Relaxed structures from a DFT study of the Σ99 (557)[1-10] symmetric tilt grain boundary in rock-salt TiN

They can include metastable forms and reference structures, such as a clean host or a free molecule. Learned potentials proposed many of the starting structures, and made any amorphous part.

One form of the boundary (58 N and 58 Ti atoms), relaxed in r2SCAN:
116
Lattice="2.9926 0 0 1.4963 14.888 0 0 0 25.3336" pbc="T T T"
Ti 3.741 11.027 0.158
N 0.748 2.325 0.273
Ti 2.244 8.494 0.568
N 3.741 14.677 0.719
Ti 0.748 5.963 0.879
N 2.244 12.085 1.186
Ti 2.244 3.373 1.287
N 3.741 9.528 1.669
Ti 0.748 0.813 1.833
N 2.244 7.041 2.015
Ti 3.741 13.173 2.178
N 0.748 4.426 2.338
Ti 2.244 10.591 2.748
N 2.244 1.851 2.852
Ti 3.741 8.076 3.217
N 2.244 14.249 3.28
Ti 2.244 5.513 3.371
N 3.741 11.606 3.738
Ti 0.748 2.931 3.82
N 2.244 9.08 4.382
Ti 2.244 0.381 4.469
N 0.748 6.503 4.49
Ti 2.244 12.701 4.532
N 2.244 3.984 4.637
N 0.748 1.213 5.79
Ti 0.748 4.88 5.79
Ti 2.244 7.41 5.79
Ti 3.741 9.92 5.79
N 3.741 13.61 5.79
N 2.244 3.984 6.944
Ti 2.244 12.701 7.049
Ti 2.244 0.381 7.111
N 0.748 6.503 7.09
N 2.244 9.08 7.199
Ti 0.748 2.931 7.76
N 3.741 11.606 7.843
Ti 2.244 5.513 8.209
N 2.244 14.249 8.301
Ti 3.741 8.076 8.364
N 2.244 1.851 8.728
Ti 2.244 10.591 8.833
N 0.748 4.426 9.243
Ti 3.741 13.173 9.403
N 2.244 7.041 9.565
Ti 0.748 0.813 9.747
N 3.741 9.528 9.911
Ti 2.244 3.373 10.294
N 2.244 12.085 10.395
Ti 0.748 5.963 10.702
N 3.741 14.677 10.862
Ti 2.244 8.494 11.013
N 0.748 2.325 11.308
Ti 3.741 11.027 11.423
N 2.244 4.893 11.743
Ti 2.244 13.59 11.9
N 0.748 7.444 12.124
Ti 2.244 1.298 12.347
N 2.244 9.995 12.504
Ti 0.748 3.861 12.824
N 3.741 12.563 12.94
Ti 2.244 6.394 13.235
N 0.748 0.211 13.386
Ti 3.741 8.925 13.546
N 2.244 2.803 13.852
Ti 2.244 11.515 13.954
N 0.748 5.36 14.336
Ti 3.741 14.075 14.5
N 2.244 7.847 14.682
Ti 0.748 1.715 14.845
N 3.741 10.462 15.005
Ti 2.244 4.297 15.415
N 2.244 13.037 15.519
N 2.244 0.639 15.946
Ti 0.748 6.812 15.884
Ti 2.244 9.375 16.038
N 0.748 3.282 16.405
Ti 3.741 11.957 16.487
N 2.244 5.808 17.049
Ti 2.244 14.507 17.136
Ti 2.244 2.187 17.199
N 3.741 8.385 17.157
N 2.244 10.904 17.304
N 0.748 1.278 18.457
Ti 0.748 4.968 18.457
Ti 2.244 7.478 18.457
Ti 3.741 10.008 18.457
N 3.741 13.675 18.457
N 2.244 10.904 19.611
Ti 2.244 2.187 19.716
N 3.741 8.385 19.757
Ti 2.244 14.507 19.778
N 2.244 5.808 19.865
Ti 3.741 11.957 20.427
N 0.748 3.282 20.51
Ti 2.244 9.375 20.876
N 2.244 0.639 20.968
Ti 0.748 6.812 21.03
N 2.244 13.037 21.395
Ti 2.244 4.297 21.499
N 3.741 10.462 21.91
Ti 0.748 1.715 22.07
N 2.244 7.847 22.232
Ti 3.741 14.075 22.414
N 0.748 5.36 22.578
Ti 2.244 11.515 22.961
N 2.244 2.803 23.062
Ti 3.741 8.925 23.369
N 0.748 0.211 23.529
Ti 2.244 6.394 23.68
N 3.741 12.563 23.975
Ti 0.748 3.861 24.09
N 2.244 9.995 24.41
Ti 2.244 1.298 24.567
N 0.748 7.444 24.791
Ti 2.244 13.59 25.014
N 2.244 4.893 25.171

One form of the boundary (58 N and 58 Ti atoms), relaxed in r2SCAN:
116
Lattice="2.9926 0 0 1.4963 14.888 0 0 0 25.3635" pbc="T T T"
Ti 3.741 10.006 0.222
N 0.748 1.28 0.309
Ti 2.244 7.444 0.552
N 3.741 13.608 0.796
Ti 0.748 4.882 0.883
N 2.244 11.039 1.266
Ti 2.244 2.319 1.35
N 3.741 8.51 1.666
Ti 2.244 14.654 1.827
N 2.244 5.971 1.978
Ti 3.741 12.083 2.295
N 0.748 3.368 2.372
Ti 2.244 9.546 2.839
N 2.244 0.817 2.858
Ti 0.748 7.029 3.121
Ti 2.244 4.454 3.357
N 2.244 13.167 3.35
Ti 0.748 1.855 3.916
N 3.741 10.576 3.897
N 2.244 8.064 4.275
Ti 3.741 14.273 4.414
N 0.748 5.507 4.458
Ti 2.244 11.721 4.811
N 2.244 2.852 4.903
N 0.748 0.406 5.522
Ti 3.741 9.071 5.544
Ti 2.244 6.475 5.578
Ti 0.748 3.94 5.668
N 3.741 12.753 5.703
Ti 2.244 1.285 6.893
N 2.244 4.843 6.893
N 0.748 7.364 6.893
N 2.244 9.791 6.893
Ti 2.244 13.654 6.893
Ti 0.748 3.94 8.119
N 3.741 12.753 8.083
Ti 2.244 6.475 8.208
Ti 3.741 9.071 8.243
N 0.748 0.406 8.265
N 2.244 2.852 8.883
Ti 2.244 11.721 8.976
N 0.748 5.507 9.328
Ti 3.741 14.273 9.373
N 2.244 8.064 9.512
Ti 0.748 1.855 9.87
N 3.741 10.576 9.89
Ti 2.244 4.454 10.43
N 2.244 13.167 10.436
Ti 0.748 7.029 10.666
N 2.244 0.817 10.929
Ti 2.244 9.546 10.948
N 0.748 3.368 11.415
Ti 3.741 12.083 11.492
N 2.244 5.971 11.809
Ti 2.244 14.654 11.959
N 3.741 8.51 12.121
Ti 2.244 2.319 12.437
N 2.244 11.039 12.52
Ti 0.748 4.882 12.904
N 3.741 13.608 12.991
Ti 2.244 7.444 13.234
N 0.748 1.28 13.478
Ti 3.741 10.006 13.564
N 2.244 3.849 13.948
Ti 2.244 12.569 14.032
N 0.748 6.378 14.347
Ti 2.244 0.234 14.509
N 2.244 8.917 14.659
Ti 0.748 2.805 14.976
N 3.741 11.52 15.053
Ti 2.244 5.342 15.52
N 2.244 14.071 15.54
Ti 3.741 7.86 15.803
N 2.244 1.721 16.032
Ti 2.244 10.434 16.039
N 0.748 4.312 16.579
Ti 3.741 13.033 16.598
N 2.244 6.824 16.956
Ti 0.748 0.615 17.095
N 3.741 9.381 17.14
Ti 2.244 3.167 17.493
N 2.244 12.036 17.585
Ti 0.748 5.817 18.226
N 3.741 14.482 18.204
Ti 2.244 8.413 18.26
Ti 3.741 10.948 18.35
N 0.748 2.135 18.385
Ti 2.244 1.234 19.575
N 2.244 5.097 19.575
N 3.741 7.524 19.575
N 2.244 10.045 19.575
Ti 2.244 13.603 19.575
N 0.748 2.135 20.765
Ti 3.741 10.948 20.8
Ti 0.748 5.817 20.925
Ti 2.244 8.413 20.89
N 3.741 14.482 20.946
N 2.244 12.036 21.565
Ti 2.244 3.167 21.657
N 3.741 9.381 22.01
Ti 0.748 0.615 22.055
N 2.244 6.824 22.194
N 0.748 4.312 22.572
Ti 3.741 13.033 22.552
N 2.244 1.721 23.118
Ti 2.244 10.434 23.111
Ti 3.741 7.86 23.347
Ti 2.244 5.342 23.63
N 2.244 14.071 23.61
N 3.741 11.52 24.097
Ti 0.748 2.805 24.174
N 2.244 8.917 24.491
Ti 2.244 0.234 24.641
N 0.748 6.378 24.803
Ti 2.244 12.569 25.118
N 2.244 3.849 25.202

One form of the boundary (58 N and 58 Ti atoms), relaxed in r2SCAN:
116
Lattice="2.9926 0 0 1.4963 14.888 0 0 0 25.8108" pbc="T T T"
N 2.244 3.969 0.112
Ti 3.741 10.153 0.402
N 0.748 1.414 0.536
Ti 2.244 7.565 0.805
N 3.741 13.785 0.945
Ti 0.748 4.995 1.176
N 2.244 11.191 1.417
Ti 2.244 2.452 1.607
N 3.741 8.632 1.879
Ti 2.244 14.813 2.041
N 2.244 6.081 2.227
Ti 3.741 12.285 2.361
N 0.748 3.495 2.657
N 2.244 0.942 3.129
Ti 2.244 9.601 3.053
Ti 0.748 7.14 3.384
N 2.244 13.344 3.512
Ti 2.244 4.606 3.65
N 3.741 10.751 3.926
Ti 0.748 2.005 4.179
N 2.244 8.088 4.376
Ti 3.741 14.375 4.704
N 0.748 5.679 4.809
Ti 2.244 11.834 4.78
N 2.244 3.008 5.153
N 0.748 0.459 5.857
Ti 2.244 6.763 5.913
N 3.741 12.767 5.913
Ti 0.748 4.075 5.975
Ti 3.741 11.075 7.118
N 2.244 4.842 7.248
Ti 2.244 13.602 7.182
Ti 2.244 1.218 7.301
N 0.748 7.292 7.425
N 2.244 9.993 7.939
N 3.741 12.56 8.431
Ti 0.748 3.873 8.459
N 0.748 0.26 8.634
Ti 2.244 6.383 8.603
Ti 3.741 8.915 8.87
N 2.244 2.737 9.207
Ti 2.244 11.508 9.496
N 0.748 5.373 9.741
Ti 3.741 14.069 9.75
N 2.244 7.907 10.043
Ti 0.748 1.706 10.182
N 3.741 10.434 10.48
Ti 2.244 4.305 10.812
N 2.244 13.052 10.888
Ti 0.748 6.84 11.14
N 2.244 0.668 11.28
Ti 2.244 9.395 11.52
N 0.748 3.215 11.784
Ti 3.741 11.97 11.962
N 2.244 5.817 12.248
Ti 2.244 14.523 12.375
N 3.741 8.366 12.618
Ti 2.244 2.169 12.809
N 2.244 10.919 13.018
Ti 0.748 4.735 13.308
N 3.741 13.474 13.442
Ti 2.244 7.323 13.71
N 0.748 1.103 13.851
Ti 3.741 9.893 14.081
N 2.244 3.697 14.322
Ti 2.244 12.436 14.513
N 0.748 6.256 14.784
Ti 2.244 0.075 14.946
N 2.244 8.807 15.133
Ti 0.748 2.603 15.266
N 3.741 11.393 15.562
Ti 2.244 5.287 15.958
N 2.244 13.946 16.035
Ti 3.741 7.748 16.29
N 2.244 1.544 16.417
Ti 2.244 10.282 16.556
N 0.748 4.137 16.832
Ti 3.741 12.883 17.085
N 2.244 6.8 17.281
Ti 0.748 0.513 17.609
Ti 2.244 3.054 17.685
N 3.741 9.209 17.714
N 2.244 11.88 18.058
N 0.748 2.121 18.818
Ti 2.244 8.125 18.819
N 3.741 14.429 18.762
Ti 3.741 10.813 18.881
Ti 0.748 3.813 20.024
Ti 2.244 1.286 20.088
N 2.244 10.046 20.153
Ti 2.244 13.67 20.207
N 3.741 7.596 20.33
N 2.244 4.895 20.845
N 0.748 2.328 21.337
Ti 3.741 11.015 21.365
Ti 2.244 8.505 21.508
N 3.741 14.628 21.539
Ti 0.748 5.973 21.775
N 2.244 12.151 22.112
Ti 2.244 3.38 22.401
N 3.741 9.515 22.646
Ti 0.748 0.819 22.655
N 2.244 6.981 22.948
Ti 3.741 13.182 23.087
N 0.748 4.454 23.385
Ti 2.244 10.583 23.717
N 2.244 1.836 23.793
Ti 3.741 8.048 24.046
N 2.244 14.22 24.185
Ti 2.244 5.493 24.425
N 3.741 11.674 24.689
Ti 0.748 2.918 24.867
N 2.244 9.071 25.153
Ti 2.244 0.365 25.281
N 0.748 6.522 25.523
Ti 2.244 12.719 25.714

One form of the boundary (116 N and 116 Ti atoms), relaxed in r2SCAN:
232
Lattice="5.9852 0 0 -1.4963 14.888 0 0 0 25.5609" pbc="T T T"
Ti 0.751 10.915 0.133
Ti 3.741 10.914 0.132
N 0.75 2.204 0.313
N 3.74 2.203 0.32
Ti -0.749 8.386 0.537
Ti 2.246 8.377 0.528
N 0.748 14.553 0.748
N 3.742 14.553 0.747
Ti 3.745 5.832 0.895
Ti 0.745 5.857 0.873
N -0.748 11.961 1.187
N 2.245 11.965 1.185
Ti 5.25 3.266 1.345
Ti 2.235 3.252 1.352
N 0.75 9.408 1.628
N 3.74 9.41 1.628
Ti 0.748 0.696 1.866
Ti 3.743 0.689 1.871
N 2.243 6.912 1.99
N 5.24 6.91 1.99
Ti 3.745 13.047 2.199
Ti 0.744 13.053 2.196
N 0.75 4.319 2.367
N 3.74 4.309 2.379
Ti -0.747 10.454 2.716
Ti 2.246 10.47 2.699
N 2.239 1.738 2.904
N 5.244 1.739 2.903
Ti 0.75 7.933 3.16
Ti 3.74 7.932 3.156
N -0.748 14.094 3.301
N 2.245 14.107 3.29
Ti 2.237 5.384 3.385
Ti 5.244 5.378 3.386
N 0.77 11.483 3.721
N 3.72 11.48 3.725
Ti 3.742 2.825 3.892
Ti 0.749 2.681 4.045
N -0.748 8.943 4.286
N 2.244 8.967 4.264
Ti 2.267 0.247 4.476
Ti 5.219 0.244 4.476
N 0.757 6.412 4.493
N 3.733 6.405 4.49
Ti -0.748 12.517 4.618
Ti 2.245 12.61 4.592
N 2.236 3.891 4.699
N 5.248 3.89 4.705
Ti 0.759 9.916 5.515
Ti 3.738 9.918 5.503
N 0.749 1.213 5.637
N 3.742 1.11 5.727
Ti 5.238 7.332 5.718
Ti 0.752 4.859 5.835
Ti 2.247 7.399 5.805
Ti 3.737 4.856 5.851
N 0.753 13.557 5.856
N 3.737 13.556 5.856
N -0.746 11.051 6.003
N 2.247 4.041 7.031
N 5.234 4.05 7.037
Ti 5.22 0.412 7.149
N 0.742 6.578 7.12
N 3.748 6.577 7.116
Ti 2.262 0.413 7.153
N 2.243 9.185 7.177
Ti -0.747 12.7 7.154
Ti 2.245 12.767 7.17
Ti 0.747 3.084 7.945
Ti 3.742 3.074 7.947
N 0.769 11.786 8.136
N 3.72 11.787 8.135
Ti 2.244 5.634 8.243
Ti 5.238 5.652 8.243
N -0.747 14.348 8.388
N 2.244 14.353 8.383
Ti 0.806 8.156 8.463
Ti 3.68 8.151 8.458
N 2.243 1.94 8.822
N 5.239 1.941 8.822
Ti 2.245 10.719 9.013
Ti -0.749 10.795 9.126
N 0.746 4.544 9.333
N 3.743 4.545 9.335
Ti 0.753 13.329 9.531
Ti 3.737 13.33 9.532
N 2.244 7.158 9.633
N 5.237 7.158 9.635
Ti 0.748 0.929 9.861
Ti 3.741 0.924 9.852
N 0.748 9.646 10.038
N 3.74 9.648 10.042
Ti 2.243 3.487 10.424
Ti 5.237 3.491 10.425
N -0.748 12.224 10.565
N 2.244 12.224 10.556
Ti 0.749 6.08 10.755
Ti 3.742 6.088 10.765
N 0.748 14.804 10.999
N 3.741 14.804 11
Ti -0.748 8.619 11.114
Ti 2.244 8.632 11.086
N 0.748 2.439 11.419
N 3.74 2.432 11.413
Ti 0.755 11.146 11.593
Ti 3.732 11.152 11.599
N 2.244 5.019 11.832
N 5.237 5.022 11.828
Ti -0.748 13.716 12.053
Ti 2.244 13.73 12.059
N 0.748 7.568 12.213
N 3.739 7.56 12.206
Ti 2.243 1.417 12.468
Ti 5.239 1.416 12.458
N -0.749 10.116 12.638
N 2.245 10.112 12.642
Ti 0.748 3.974 12.913
Ti 3.738 3.973 12.913
N 0.749 12.686 13.101
N 3.739 12.684 13.093
Ti 2.243 6.511 13.309
Ti 5.238 6.502 13.318
N 0.747 0.335 13.528
N 3.74 0.335 13.529
Ti 3.744 9.031 13.654
Ti 0.744 9.056 13.676
N 2.244 2.923 13.966
N 5.237 2.927 13.968
Ti -0.761 11.623 14.125
Ti 2.254 11.636 14.132
N 0.749 5.478 14.408
N 3.739 5.48 14.408
Ti 3.741 14.192 14.646
Ti 0.745 14.199 14.651
N -0.751 7.978 14.77
N 2.246 7.976 14.77
Ti 0.744 1.841 14.98
Ti 3.745 1.835 14.976
N 3.739 10.569 15.147
N 0.749 10.579 15.159
Ti 2.243 4.418 15.48
Ti 5.236 4.434 15.497
N -0.755 13.149 15.683
N 2.25 13.15 15.684
Ti 0.749 6.956 15.937
Ti 3.739 6.955 15.941
N 2.244 0.781 16.07
N 5.236 0.794 16.082
Ti -0.755 9.51 16.167
Ti 2.252 9.504 16.166
N 0.769 3.408 16.506
N 3.719 3.405 16.501
Ti 0.747 12.063 16.673
Ti 3.74 12.207 16.825
N 2.245 5.921 17.045
N 5.236 5.945 17.066
N 0.756 8.483 17.27
N 3.732 8.476 17.274
Ti -0.73 14.644 17.256
Ti 2.222 14.641 17.256
Ti 2.244 2.278 17.372
Ti 5.237 2.371 17.398
N -0.759 10.998 17.485
N 2.253 10.997 17.48
Ti 0.751 4.97 18.283
Ti 3.73 4.972 18.296
N 3.74 13.675 18.417
Ti -0.749 7.556 18.498
N 0.747 13.778 18.507
N 0.752 1.332 18.637
N 3.736 1.331 18.637
Ti 2.242 7.489 18.585
Ti 0.752 10.032 18.631
Ti 3.736 10.029 18.615
N 5.235 3.837 18.784
N -0.745 10.838 19.818
N 2.242 10.847 19.812
Ti 5.236 2.188 19.934
N 0.741 8.311 19.896
N 3.747 8.31 19.901
Ti -0.731 14.476 19.93
Ti 2.227 14.475 19.933
Ti 2.244 2.121 19.95
N 2.246 5.703 19.957
Ti 0.747 11.814 20.727
Ti 3.742 11.804 20.726
N 0.768 3.101 20.916
N 3.72 3.102 20.916
Ti -0.749 9.236 21.024
Ti 2.245 9.254 21.024
N 2.245 0.535 21.163
N 5.236 0.54 21.168
Ti 0.809 6.737 21.238
Ti 3.683 6.732 21.243
N -0.75 12.947 21.602
N 2.246 12.948 21.602
Ti 2.244 4.169 21.793
Ti 5.238 4.093 21.906
N 0.746 10.343 22.115
N 3.743 10.344 22.113
Ti 0.752 1.558 22.312
Ti 3.736 1.559 22.311
N -0.748 7.73 22.416
N 2.245 7.73 22.413
Ti 0.748 13.964 22.632
Ti 3.741 13.959 22.641
N 0.749 5.24 22.822
N 3.741 5.242 22.818
Ti -0.749 11.397 23.206
Ti 2.246 11.401 23.204
N 2.245 2.664 23.337
N 5.237 2.664 23.346
Ti 0.747 8.8 23.546
Ti 3.74 8.808 23.536
N 0.748 0.084 23.781
N 3.741 0.084 23.78
Ti 2.245 6.256 23.867
Ti 5.237 6.269 23.895
N 3.741 12.449 24.199
N 0.749 12.456 24.193
Ti 0.757 3.736 24.38
Ti 3.734 3.742 24.373
N -0.748 9.866 24.609
N 2.245 9.869 24.612
Ti 2.245 1.158 24.84
Ti 5.236 1.172 24.833
N 0.75 7.328 24.987
N 3.74 7.32 24.993
Ti -0.75 13.472 25.238
Ti 2.246 13.471 25.249
N 2.244 4.776 25.423
N 5.238 4.772 25.418

One form of the boundary (58 N and 58 Ti atoms), relaxed in r2SCAN:
116
Lattice="2.9926 0 0 1.4963 14.888 0 0 0 25.4719" pbc="T T T"
Ti 2.993 7.216 0.109
N 1.496 13.349 0.33
Ti 1.496 4.66 0.4
N 2.993 10.772 0.823
Ti 2.993 2.033 0.911
N 1.496 8.247 1.225
Ti 2.993 14.4 1.363
N 2.993 5.712 1.512
Ti 1.496 11.87 1.849
N 1.496 3.109 1.893
N 2.993 0.558 2.402
Ti 2.993 9.276 2.354
Ti 1.496 6.759 2.661
Ti 2.993 4.178 2.869
N 2.993 12.91 2.86
N 1.496 10.302 3.42
Ti 1.496 1.575 3.516
N 2.993 7.762 3.825
N 1.496 5.213 3.933
Ti 1.496 13.946 3.875
N 2.993 2.633 4.376
Ti 2.993 11.328 4.602
N 1.496 0.073 5.206
Ti 1.496 3.693 5.193
Ti 2.993 6.148 5.207
N 1.496 12.453 5.194
Ti 1.496 8.715 5.28
N 2.993 10.022 5.991
N 1.496 5.229 6.472
Ti 1.496 13.911 6.515
N 2.993 7.65 6.592
Ti 1.496 1.529 6.907
Ti 2.993 4.221 7.545
N 2.993 13.002 7.578
Ti 1.496 6.763 7.725
N 2.993 0.639 7.928
Ti 2.993 9.312 7.91
N 1.496 3.136 8.467
Ti 1.496 12.027 8.587
N 2.993 5.756 8.875
Ti 2.993 14.529 9.015
N 1.496 8.315 9.118
Ti 2.993 2.123 9.454
N 2.993 10.837 9.486
Ti 1.496 4.676 9.959
N 1.496 13.408 10.059
Ti 2.993 7.273 10.273
N 1.496 1.098 10.547
Ti 1.496 9.819 10.548
N 2.993 3.635 10.995
Ti 2.993 12.304 11.077
N 1.496 6.206 11.369
Ti 2.993 0.025 11.581
N 2.993 8.752 11.703
Ti 1.496 2.614 12.046
N 1.496 11.298 12.124
Ti 2.993 5.162 12.501
N 2.993 13.854 12.579
Ti 1.496 7.672 12.845
N 2.993 1.539 13.066
Ti 2.993 10.228 13.136
N 1.496 4.116 13.559
Ti 1.496 12.855 13.647
N 2.993 6.641 13.961
Ti 1.496 0.488 14.099
N 1.496 9.176 14.248
Ti 2.993 3.018 14.585
N 2.993 11.779 14.629
Ti 1.496 5.612 15.09
N 1.496 14.33 15.138
Ti 2.993 8.129 15.397
N 1.496 1.978 15.596
Ti 1.496 10.71 15.605
N 2.993 4.587 16.156
Ti 2.993 13.313 16.252
Ti 2.993 0.942 16.611
N 1.496 7.126 16.561
N 2.993 9.675 16.669
N 1.496 12.255 17.112
Ti 1.496 3.56 17.338
N 2.993 2.435 17.93
Ti 1.496 8.74 17.943
Ti 2.993 11.195 17.929
N 2.993 14.815 17.942
Ti 2.993 6.173 18.016
N 1.496 4.866 18.727
N 2.993 9.659 19.208
Ti 2.993 0.977 19.251
N 1.496 7.238 19.328
Ti 2.993 13.359 19.643
N 1.496 1.886 20.314
Ti 1.496 10.667 20.281
Ti 2.993 8.125 20.461
Ti 1.496 5.576 20.646
N 1.496 14.249 20.664
N 2.993 11.752 21.203
Ti 2.993 2.861 21.323
N 1.496 9.132 21.611
Ti 1.496 0.359 21.75
N 2.993 6.573 21.854
N 1.496 4.051 22.222
Ti 1.496 12.765 22.19
Ti 2.993 10.212 22.694
N 2.993 1.48 22.794
Ti 1.496 7.615 23.009
Ti 2.993 5.069 23.284
N 2.993 13.79 23.283
N 1.496 11.253 23.731
Ti 1.496 2.584 23.813
N 2.993 8.682 24.105
Ti 1.496 14.863 24.317
N 1.496 6.136 24.439
Ti 2.993 12.274 24.782
N 2.993 3.59 24.86
Ti 1.496 9.726 25.237
N 1.496 1.034 25.315

The cleaved cell (58 N and 58 Ti atoms, net moment 0.1 μB), relaxed in r2SCAN:
116
Lattice="2.9926 0 0 1.4963 14.888 0 0 0 38.3336" pbc="T T F"
Ti 2.245 7.708 6.747
N 0.748 1.348 6.849
N 2.245 4.003 7.265
N 0.748 6.647 7.523
Ti 2.245 12.693 7.527
Ti 2.245 0.529 7.654
Ti 0.748 3 7.878
N 2.245 9.03 8.038
N 3.741 11.681 8.355
Ti 2.245 5.465 8.469
N 2.245 14.183 8.782
Ti 3.741 8.067 9.123
N 2.245 1.869 9.197
Ti 2.245 10.577 9.346
N 0.748 4.429 9.622
Ti 3.741 13.176 9.91
N 2.245 6.955 10.095
Ti 0.748 0.773 10.25
N 3.741 9.56 10.504
Ti 2.245 3.361 10.654
N 2.245 12.099 10.92
Ti 0.748 5.94 11.162
N 3.741 14.68 11.356
Ti 2.245 8.477 11.564
N 0.748 2.339 11.735
Ti 3.741 11.027 11.949
N 2.245 4.864 12.182
Ti 2.245 13.621 12.402
N 0.748 7.419 12.636
Ti 2.245 1.307 12.802
N 2.245 9.994 13.031
Ti 0.748 3.854 13.267
N 3.741 12.567 13.446
Ti 2.245 6.365 13.725
N 0.748 0.228 13.873
Ti 3.741 8.918 14.062
N 2.245 2.794 14.313
Ti 2.245 11.523 14.481
N 0.748 5.341 14.813
Ti 3.741 14.07 14.99
N 2.245 7.827 15.179
Ti 0.748 1.716 15.321
N 3.741 10.455 15.508
Ti 2.245 4.279 15.874
N 2.245 13.044 16.027
N 2.245 0.646 16.432
Ti 0.748 6.793 16.386
Ti 2.245 9.365 16.544
N 0.748 3.274 16.876
Ti 3.741 11.95 16.988
N 2.245 5.793 17.538
Ti 2.245 14.511 17.625
Ti 2.245 2.194 17.686
N 3.741 8.368 17.651
N 2.245 10.896 17.804
N 0.748 1.274 18.944
Ti 0.748 4.964 18.943
N 3.741 13.667 18.932
Ti 2.245 7.463 18.954
Ti 3.741 9.992 18.95
N 2.245 10.885 20.108
Ti 2.245 2.178 20.202
N 3.741 8.365 20.251
Ti 2.245 14.506 20.267
N 2.245 5.791 20.364
Ti 3.741 11.947 20.916
N 0.748 3.266 21.011
Ti 2.245 9.347 21.366
N 2.245 0.63 21.459
Ti 0.748 6.791 21.541
N 2.245 13.026 21.884
Ti 2.245 4.286 21.997
N 3.741 10.448 22.396
Ti 0.748 1.7 22.565
N 2.245 7.827 22.728
Ti 3.741 14.061 22.905
N 0.748 5.333 23.087
Ti 2.245 11.5 23.452
N 2.245 2.786 23.561
Ti 3.741 8.903 23.843
N 0.748 0.201 24.025
Ti 2.245 6.379 24.173
N 3.741 12.566 24.457
Ti 0.748 3.845 24.593
N 2.245 9.97 24.895
Ti 2.245 1.287 25.064
N 0.748 7.401 25.293
Ti 2.245 13.588 25.509
N 2.245 4.864 25.685
Ti 3.741 11.031 25.933
N 0.748 2.318 26.114
Ti 2.245 8.467 26.383
N 3.741 14.662 26.573
Ti 0.748 5.904 26.757
N 2.245 12.103 26.983
Ti 2.245 3.331 27.183
N 3.741 9.518 27.432
Ti 0.748 0.838 27.64
N 2.245 6.985 27.835
Ti 3.741 13.117 28.091
N 0.748 4.378 28.233
Ti 2.245 10.603 28.423
N 2.245 1.871 28.695
Ti 3.741 7.968 29.022
N 2.245 14.213 29.126
Ti 2.245 5.487 29.241
N 3.741 11.633 29.572
Ti 0.748 2.976 29.721
N 2.245 9.117 29.989
Ti 2.245 0.303 30.142
N 0.748 6.437 30.318
Ti 2.245 12.869 30.737
N 2.245 3.977 30.836
Ti 3.741 10.141 30.82
N 3.741 13.796 31.464
Ti 0.748 5.063 31.586

The cleaved cell (58 N and 58 Ti atoms, net moment 2.6 μB), relaxed in r2SCAN:
116
Lattice="2.9926 0 0 1.4963 14.888 0 0 0 38.3336" pbc="T T F"
Ti 0.748 5.139 6.6
N 0.748 1.372 7.147
N 2.245 4.071 7.37
Ti 2.245 12.702 7.812
Ti 2.245 0.518 7.927
N 0.748 6.437 7.905
Ti 0.748 2.925 8.321
N 2.245 9.052 8.409
N 3.741 11.691 8.647
Ti 2.245 5.484 9.01
Ti 3.741 8.078 9.07
N 2.245 14.181 9.069
N 2.245 1.857 9.488
Ti 2.245 10.545 9.601
N 0.748 4.378 9.953
Ti 3.741 13.17 10.208
N 2.245 6.983 10.367
Ti 0.748 0.761 10.533
N 3.741 9.523 10.75
Ti 2.245 3.364 11.005
N 2.245 12.08 11.203
Ti 0.748 5.9 11.455
N 3.741 14.676 11.652
Ti 2.245 8.443 11.792
N 0.748 2.316 12.061
Ti 3.741 11.041 12.249
N 2.245 4.855 12.515
Ti 2.245 13.599 12.688
N 0.748 7.412 12.903
Ti 2.245 1.284 13.115
N 2.245 9.965 13.279
Ti 0.748 3.839 13.599
N 3.741 12.562 13.738
Ti 2.245 6.374 14.005
N 0.748 0.211 14.176
Ti 3.741 8.92 14.334
N 2.245 2.781 14.623
Ti 2.245 11.492 14.74
N 0.748 5.336 15.107
Ti 3.741 14.059 15.287
N 2.245 7.82 15.456
Ti 0.748 1.709 15.633
N 3.741 10.445 15.788
Ti 2.245 4.274 16.186
N 2.245 13.028 16.309
N 2.245 0.627 16.734
Ti 0.748 6.787 16.665
Ti 2.245 9.352 16.817
N 0.748 3.269 17.184
Ti 3.741 11.933 17.258
N 2.245 5.791 17.829
N 3.741 8.365 17.936
Ti 2.245 14.504 17.931
Ti 2.245 2.178 17.988
N 2.245 10.886 18.082
N 0.748 1.274 19.246
Ti 0.748 4.963 19.249
Ti 2.245 7.465 19.237
Ti 3.741 9.992 19.235
N 3.741 13.664 19.267
N 2.245 10.893 20.388
Ti 2.245 2.193 20.504
N 3.741 8.368 20.54
Ti 2.245 14.515 20.562
N 2.245 5.794 20.652
Ti 3.741 11.961 21.19
N 0.748 3.278 21.308
Ti 2.245 9.361 21.647
N 2.245 0.644 21.762
Ti 0.748 6.788 21.808
N 2.245 13.04 22.163
Ti 2.245 4.281 22.309
N 3.741 10.451 22.676
Ti 0.748 1.722 22.862
N 2.245 7.828 23.008
Ti 3.741 14.065 23.205
N 0.748 5.343 23.384
Ti 2.245 11.512 23.724
N 2.245 2.801 23.871
Ti 3.741 8.904 24.129
N 0.748 0.22 24.313
Ti 2.245 6.386 24.479
N 3.741 12.572 24.74
Ti 0.748 3.855 24.927
N 2.245 9.987 25.166
Ti 2.245 1.298 25.364
N 0.748 7.408 25.577
Ti 2.245 13.603 25.781
N 2.245 4.877 26.008
Ti 3.741 11.046 26.208
N 0.748 2.339 26.423
Ti 2.245 8.478 26.621
N 3.741 14.66 26.851
Ti 0.748 5.934 27.037
N 2.245 12.096 27.276
Ti 2.245 3.341 27.517
N 3.741 9.55 27.68
Ti 0.748 0.84 27.895
N 2.245 6.974 28.132
Ti 3.741 13.126 28.358
N 0.748 4.419 28.575
Ti 2.245 10.59 28.771
N 2.245 1.869 28.976
Ti 3.741 8.081 29.182
N 2.245 14.212 29.391
Ti 2.245 5.464 29.751
N 3.741 11.642 29.859
Ti 0.748 3.031 30.121
N 2.245 9.119 30.256
Ti 2.245 0.299 30.39
N 0.748 6.59 30.705
N 2.245 3.918 30.901
Ti 2.245 12.875 31.021
Ti 3.741 10.173 31.185
Ti 2.245 7.605 31.584
N 3.741 13.815 31.733
